Relaxed structures: Pm-3n W(110) on I4/mcm Ta5Ge3(110)

2 cells of W(110) on 2 of Ta5Ge3(110), with [001] along [001]; the film is strained by +2.1% and +0.0% in the plane and −0.5% along its normal. The learned potential PET-MAD placed the film on the substrate, for up to three pairs of terminations. DFT then relaxed up to 6 Å on each side of the interface, with the rest of the substrate held and the rest of the film rigid, and the same atoms of each slab alone.

The interface (Ge24Ta40W64), relaxed in r2SCAN+rVV10:
128
Lattice="5.142 0 0 0 14.2526 0 0 0 40.96" pbc="T T F"
Ge 1.289 0 6.56
Ge 3.861 0.001 6.56
Ge 1.29 7.127 6.56
Ge 3.86 7.126 6.56
Ta 0.005 2.115 7.666
Ge 2.578 3.561 7.688
Ta 0.006 5.01 7.668
Ta 2.576 9.242 7.666
Ge 0.007 10.687 7.688
Ta 2.578 12.136 7.668
Ta 2.574 1.079 8.745
Ta 2.577 6.042 8.743
Ta 0.003 8.205 8.745
Ta 0.006 13.169 8.743
Ge 5.135 1.186 10.14
Ta 1.29 3.561 10.138
Ta 3.849 3.564 10.14
Ge 5.138 5.941 10.142
Ge 2.564 8.312 10.14
Ta 1.278 10.69 10.14
Ta 3.861 10.687 10.138
Ge 2.567 13.068 10.142
Ta 2.57 1.058 11.593
Ta 2.572 6.069 11.592
Ta 5.141 8.185 11.593
Ta 0.001 13.195 11.592
Ge 2.571 3.563 12.52
Ge 0 10.69 12.52
Ta 0 2.123 12.65
Ta 0 5.003 12.65
Ta 2.571 9.249 12.65
Ta 2.571 12.13 12.65
Ge 1.286 0 13.708
Ge 3.857 0 13.708
Ge 1.286 7.126 13.708
Ge 3.857 7.126 13.708
Ta 2.59 2.108 14.774
Ta 2.564 5.01 14.764
Ta 5.123 9.235 14.773
Ta 0.006 12.137 14.764
Ge 0.017 3.569 14.873
Ge 2.553 10.696 14.873
Ta 0.041 1.056 15.839
Ta 5.118 6.085 15.846
Ta 2.529 8.182 15.838
Ta 2.593 13.211 15.846
Ta 1.319 3.522 17.228
Ta 3.901 3.59 17.231
Ta 1.249 10.648 17.227
Ta 3.809 10.717 17.232
Ge 2.718 1.24 17.349
Ge 2.493 5.932 17.267
Ge 4.991 8.367 17.348
Ge 0.075 13.058 17.269
Ta 4.989 6.156 18.708
Ta 2.72 13.283 18.71
Ta 0.285 0.985 18.836
Ta 2.281 8.11 18.836
Ge 5.128 3.661 19.592
Ge 2.581 10.786 19.592
Ta 2.491 4.883 19.675
Ta 0.077 12.008 19.675
Ta 3.035 2.006 20.005
Ta 4.672 9.13 20.003
W 0.749 6.701 21.101
W 1.814 13.829 21.102
W 3.371 6.845 21.245
W 4.334 13.971 21.245
W 0.779 2.067 21.488
W 1.783 9.194 21.487
W 4.853 4.399 22.341
W 2.849 11.525 22.341
W 2.309 4.466 22.485
W 0.251 11.593 22.485
W 3.574 1.7 23.012
W 4.128 8.826 23.012
W 1.057 0.135 23.424
W 1.503 7.262 23.424
W 1.126 2.691 24.132
W 3.946 6.255 24.053
W 1.435 9.817 24.132
W 3.755 13.382 24.053
W 3.776 3.505 24.956
W 1.282 5.336 25.029
W 3.925 10.632 24.956
W 1.278 12.462 25.029
W 2.516 0.889 25.901
W 5.071 0.88 25.882
W 0.044 8.017 25.9
W 2.631 8.006 25.883
W 1.28 3.537 26.757
W 3.852 5.317 26.755
W 1.28 10.663 26.757
W 3.852 12.443 26.755
W 3.852 2.644 27.645
W 1.279 6.209 27.643
W 3.852 9.771 27.645
W 1.279 13.335 27.643
W 1.281 1.755 28.529
W 3.849 7.097 28.531
W 1.281 8.882 28.529
W 3.849 14.223 28.531
W 2.563 4.434 29.429
W 5.14 4.438 29.427
W 2.563 11.561 29.429
W 5.14 11.564 29.427
W 3.848 1.782 30.268
W 1.277 7.065 30.294
W 3.848 8.909 30.268
W 1.277 14.191 30.294
W 3.853 6.222 31.134
W 3.853 13.348 31.134
W 1.281 2.67 31.159
W 1.281 9.797 31.159
W 3.856 3.574 32.1
W 3.856 10.7 32.1
W 1.284 5.32 32.218
W 1.284 12.446 32.218
W 0.005 0.892 32.792
W 2.573 0.89 32.792
W 0.005 8.018 32.792
W 2.573 8.017 32.792
W 3.866 5.535 33.615
W 3.866 12.661 33.615
W 1.286 3.261 33.786
W 1.286 10.387 33.786
W 3.857 2.799 34.465
W 3.857 9.925 34.465

The strained slab of Pm-3n W(110) alone (W64), relaxed in r2SCAN+rVV10:
64
Lattice="5.142 0 0 0 14.2526 0 0 0 26.88" pbc="T T F"
W 1.291 6.372 6.577
W 1.291 13.496 6.578
W 3.859 6.848 7.304
W 3.856 13.971 7.305
W 1.323 1.991 7.466
W 1.311 9.115 7.465
W 2.56 4.471 8.256
W 5.141 4.474 8.267
W 2.557 11.595 8.257
W 5.138 11.599 8.266
W 3.852 1.814 8.852
W 3.852 8.941 8.852
W 1.284 0.045 8.966
W 1.284 7.172 8.968
W 1.277 2.687 9.946
W 3.85 6.259 9.912
W 1.277 9.814 9.947
W 3.849 13.385 9.912
W 3.845 3.535 10.782
W 1.276 5.388 10.81
W 3.846 10.661 10.782
W 1.275 12.514 10.81
W 2.569 0.91 11.676
W 5.126 0.911 11.675
W 2.57 8.036 11.676
W 5.126 8.037 11.675
W 1.276 3.573 12.555
W 3.848 5.353 12.554
W 1.276 10.699 12.555
W 3.848 12.479 12.554
W 3.849 2.68 13.443
W 1.275 6.245 13.441
W 3.849 9.807 13.443
W 1.275 13.371 13.441
W 3.845 0.006 14.329
W 1.277 1.791 14.328
W 3.845 7.133 14.329
W 1.277 8.918 14.328
W 2.559 4.47 15.227
W 5.136 4.474 15.225
W 2.559 11.597 15.227
W 5.136 11.6 15.225
W 3.844 1.818 16.066
W 1.273 7.101 16.093
W 3.844 8.945 16.066
W 1.273 14.227 16.093
W 3.849 6.258 16.933
W 3.849 13.384 16.933
W 1.277 2.706 16.957
W 1.277 9.833 16.957
W 3.852 3.61 17.898
W 3.852 10.736 17.898
W 1.28 5.356 18.016
W 1.28 12.482 18.016
W 0.001 0.927 18.59
W 2.569 0.926 18.591
W 0.001 8.054 18.59
W 2.569 8.053 18.591
W 3.862 5.571 19.413
W 3.862 12.697 19.413
W 1.282 3.296 19.584
W 1.282 10.423 19.584
W 3.854 2.835 20.263
W 3.854 9.961 20.263

The interface (Ge24Ta40W64), relaxed in r2SCAN+rVV10:
128
Lattice="5.142 0 0 0 14.2526 0 0 0 40.96" pbc="T T F"
Ge 1.289 0 6.758
Ge 3.861 0.001 6.758
Ge 1.29 7.127 6.758
Ge 3.86 7.126 6.758
Ta 0.005 2.115 7.864
Ge 2.578 3.561 7.886
Ta 0.006 5.01 7.866
Ta 2.576 9.242 7.864
Ge 0.007 10.687 7.886
Ta 2.578 12.136 7.866
Ta 2.574 1.079 8.943
Ta 2.577 6.042 8.941
Ta 0.003 8.205 8.943
Ta 0.006 13.169 8.941
Ge 5.135 1.186 10.338
Ta 1.29 3.561 10.336
Ta 3.849 3.564 10.338
Ge 5.138 5.941 10.34
Ge 2.564 8.312 10.338
Ta 1.278 10.69 10.338
Ta 3.861 10.687 10.336
Ge 2.567 13.068 10.34
Ta 2.57 1.058 11.791
Ta 2.572 6.069 11.79
Ta 5.141 8.185 11.791
Ta 0.001 13.195 11.79
Ge 2.571 3.563 12.718
Ge 0 10.69 12.718
Ta 0 2.123 12.848
Ta 0 5.003 12.848
Ta 2.571 9.249 12.848
Ta 2.571 12.13 12.848
Ge 1.286 0 13.906
Ge 3.857 0 13.906
Ge 1.286 7.126 13.906
Ge 3.857 7.126 13.906
Ta 2.586 5.001 14.93
Ta 5.127 12.127 14.93
Ta 2.598 2.109 14.992
Ta 5.115 9.235 14.992
Ge 0.038 3.575 15.08
Ge 2.531 10.701 15.08
Ta 0.027 1.074 16.035
Ta 0.03 6.085 16.038
Ta 2.544 8.2 16.035
Ta 2.541 13.211 16.038
Ta 1.375 3.541 17.426
Ge 2.611 5.948 17.373
Ta 1.196 10.666 17.427
Ge 5.103 13.075 17.373
Ta 3.966 3.556 17.474
Ta 3.747 10.683 17.473
Ge 2.687 1.208 17.577
Ge 5.026 8.334 17.577
Ta 0.07 6.094 18.934
Ta 2.501 13.22 18.934
Ta 0.209 0.877 19.062
Ta 2.362 8.004 19.062
Ta 2.761 4.879 19.695
Ta 4.952 12.005 19.695
Ge 0.316 3.483 20.021
Ge 2.254 10.609 20.021
Ta 2.953 2.168 20.16
Ta 4.76 9.294 20.16
W 3.936 7.063 21.348
W 3.779 14.19 21.348
W 1.264 5.956 21.484
W 1.308 13.082 21.483
W 1.036 1.3 21.944
W 1.538 8.427 21.943
W 3.928 4.536 22.088
W 3.785 11.661 22.088
W 1.34 3.812 22.96
W 1.232 10.939 22.96
W 3.721 1.958 23.066
W 3.993 9.084 23.066
W 0.06 6.512 23.932
W 2.625 6.472 23.914
W 2.512 13.638 23.932
W 5.089 13.598 23.914
W 1.26 2.011 24.729
W 1.312 9.137 24.728
W 3.864 3.818 24.757
W 3.851 10.944 24.757
W 1.294 4.686 25.637
W 1.28 11.813 25.637
W 3.843 1.135 25.668
W 3.872 8.262 25.669
W 1.287 0.243 26.545
W 3.856 5.585 26.547
W 1.287 7.37 26.545
W 3.856 12.711 26.547
W 0.003 2.917 27.43
W 2.57 2.913 27.433
W 0.003 10.043 27.43
W 2.57 10.039 27.433
W 3.858 0.242 28.315
W 1.286 5.588 28.317
W 3.858 7.368 28.315
W 1.286 12.715 28.317
W 1.285 1.134 29.203
W 3.859 4.696 29.204
W 1.285 8.26 29.203
W 3.859 11.822 29.204
W 3.855 2.015 30.093
W 1.287 3.813 30.094
W 3.855 9.141 30.093
W 1.287 10.94 30.094
W 0.001 6.478 30.97
W 2.572 6.476 30.971
W 0.001 13.605 30.97
W 2.572 13.603 30.971
W 1.288 1.976 31.836
W 3.857 3.852 31.836
W 1.288 9.102 31.836
W 3.857 10.978 31.836
W 3.865 1.089 32.816
W 1.285 4.736 32.816
W 3.865 8.215 32.816
W 1.285 11.862 32.816
W 1.294 0.169 33.584
W 3.851 5.652 33.586
W 1.294 7.295 33.584
W 3.851 12.779 33.586
W 0.007 2.911 34.27
W 2.579 2.912 34.266
W 0.007 10.037 34.27
W 2.579 10.038 34.266

The strained slab of Pm-3n W(110) alone (W64), relaxed in r2SCAN+rVV10:
64
Lattice="5.142 0 0 0 14.2526 0 0 0 25.92" pbc="T T F"
W 1.283 6.026 6.569
W 3.853 6.957 6.569
W 1.283 13.152 6.569
W 3.853 14.083 6.569
W 1.284 1.32 7.143
W 3.855 4.537 7.144
W 1.284 8.446 7.143
W 3.855 11.664 7.144
W 3.856 1.981 8.069
W 1.284 3.875 8.069
W 3.856 9.107 8.069
W 1.284 11.002 8.069
W 0 6.492 9.016
W 2.571 6.491 9.016
W 0 13.618 9.016
W 2.571 13.617 9.016
W 1.285 2.03 9.815
W 3.856 3.827 9.815
W 1.285 9.156 9.815
W 3.856 10.953 9.815
W 3.856 1.153 10.737
W 1.285 4.704 10.736
W 3.856 8.28 10.737
W 1.285 11.83 10.736
W 1.285 0.257 11.62
W 3.854 5.598 11.622
W 1.285 7.383 11.62
W 3.854 12.725 11.622
W 0.001 2.931 12.505
W 2.568 2.927 12.509
W 0.001 10.057 12.505
W 2.568 10.053 12.509
W 3.856 0.255 13.39
W 1.284 5.602 13.392
W 3.856 7.382 13.39
W 1.284 12.728 13.392
W 1.283 1.147 14.278
W 3.857 4.709 14.28
W 1.283 8.274 14.278
W 3.857 11.836 14.28
W 3.853 2.029 15.169
W 1.285 3.827 15.169
W 3.853 9.155 15.169
W 1.285 10.953 15.169
W 2.57 6.49 16.047
W 5.141 6.492 16.045
W 2.57 13.617 16.047
W 5.141 13.618 16.045
W 1.286 1.99 16.911
W 3.856 3.866 16.911
W 1.286 9.116 16.911
W 3.856 10.992 16.911
W 3.863 1.103 17.892
W 1.283 4.75 17.891
W 3.863 8.229 17.892
W 1.283 11.876 17.891
W 1.292 0.183 18.66
W 3.849 5.666 18.661
W 1.292 7.309 18.66
W 3.849 12.792 18.661
W 0.005 2.925 19.345
W 2.577 2.926 19.342
W 0.005 10.051 19.345
W 2.577 10.052 19.342

The interface (Ge24Ta40W64), relaxed in r2SCAN+rVV10:
128
Lattice="5.142 0 0 0 14.2526 0 0 0 40.32" pbc="T T F"
Ge 2.578 3.557 6.57
Ge 0.007 10.683 6.57
Ta 5.141 2.169 6.729
Ta 0.001 4.955 6.732
Ta 2.57 9.296 6.729
Ta 2.572 12.082 6.732
Ta 2.571 1.031 7.642
Ta 2.575 6.093 7.642
Ta 0 8.158 7.642
Ta 0.004 13.22 7.642
Ta 1.287 3.562 9.041
Ta 3.852 3.564 9.045
Ta 1.281 10.69 9.045
Ta 3.858 10.688 9.041
Ge 5.135 1.177 9.114
Ge 5.137 5.951 9.116
Ge 2.564 8.303 9.114
Ge 2.567 13.077 9.116
Ta 2.569 1.071 10.507
Ta 2.571 6.059 10.506
Ta 5.14 8.198 10.507
Ta 0 13.186 10.506
Ge 2.566 3.566 11.446
Ge 5.137 10.693 11.446
Ta 0 2.123 11.586
Ta 0 5.003 11.586
Ta 2.571 9.249 11.586
Ta 2.571 12.13 11.586
Ge 1.286 0 12.644
Ge 3.857 0 12.644
Ge 1.286 7.126 12.644
Ge 3.857 7.126 12.644
Ta 2.571 2.123 13.702
Ta 2.571 5.003 13.702
Ta 0 9.249 13.702
Ta 0 12.13 13.702
Ge 0 3.563 13.832
Ge 2.571 10.69 13.832
Ta 5.131 1.053 14.789
Ta 0.01 6.064 14.785
Ta 2.581 8.188 14.785
Ta 2.56 13.2 14.789
Ge 2.545 1.18 16.245
Ta 3.86 3.542 16.192
Ta 1.297 3.567 16.177
Ge 2.575 5.927 16.178
Ge 0.005 8.326 16.177
Ta 1.29 10.711 16.191
Ta 3.868 10.686 16.177
Ge 5.116 13.073 16.245
Ta 5.054 1.044 17.705
Ta 0.081 6.18 17.684
Ta 2.652 8.073 17.683
Ta 2.484 13.209 17.705
Ge 0.12 3.669 18.554
Ta 2.811 5.002 18.642
Ta 0.239 9.249 18.64
Ge 2.691 10.584 18.554
Ta 2.37 2.122 18.758
Ta 4.943 12.129 18.758
Ge 1.297 6.854 19.944
Ge 3.867 7.4 19.945
Ge 1.127 14.101 19.95
Ge 3.698 0.151 19.95
W 4.34 2.824 20.797
W 1.774 11.428 20.798
W 1.658 4.216 20.906
W 4.23 10.036 20.905
W 4.271 5.346 21.526
W 1.699 8.906 21.527
W 1.886 1.713 21.608
W 4.459 12.539 21.608
W 4.451 0.912 22.564
W 1.737 6.228 22.561
W 4.307 8.026 22.562
W 1.88 13.341 22.565
W 0.505 3.551 23.405
W 3.081 3.562 23.413
W 0.511 10.691 23.413
W 3.076 10.702 23.406
W 1.818 0.903 24.294
W 4.333 6.2 24.252
W 1.762 8.052 24.253
W 4.389 13.35 24.294
W 4.375 1.781 25.176
W 1.77 5.35 25.171
W 4.341 8.903 25.171
W 1.804 12.473 25.176
W 1.787 2.67 26.067
W 4.361 4.455 26.065
W 1.787 9.796 26.067
W 4.361 11.582 26.065
W 3.076 0.002 26.949
W 3.076 7.129 26.949
W 0.502 7.125 26.953
W 0.502 14.251 26.953
W 4.36 2.674 27.836
W 1.79 4.453 27.835
W 4.36 9.8 27.836
W 1.79 11.58 27.835
W 1.79 1.781 28.724
W 4.359 5.345 28.723
W 1.79 8.907 28.724
W 4.359 12.472 28.723
W 4.36 0.899 29.613
W 1.787 6.227 29.613
W 4.36 8.025 29.613
W 1.787 13.353 29.613
W 0.504 3.562 30.491
W 3.075 3.564 30.489
W 0.504 10.688 30.491
W 3.075 10.69 30.489
W 1.789 0.937 31.356
W 4.361 6.188 31.355
W 1.789 8.064 31.356
W 4.361 13.314 31.355
W 4.358 1.821 32.336
W 1.796 5.301 32.336
W 4.358 8.948 32.336
W 1.796 12.427 32.336
W 1.782 2.738 33.106
W 4.367 4.381 33.104
W 1.782 9.864 33.106
W 4.367 11.507 33.104
W 0.51 7.124 33.786
W 3.08 7.122 33.789
W 0.51 14.25 33.786
W 3.08 14.249 33.789
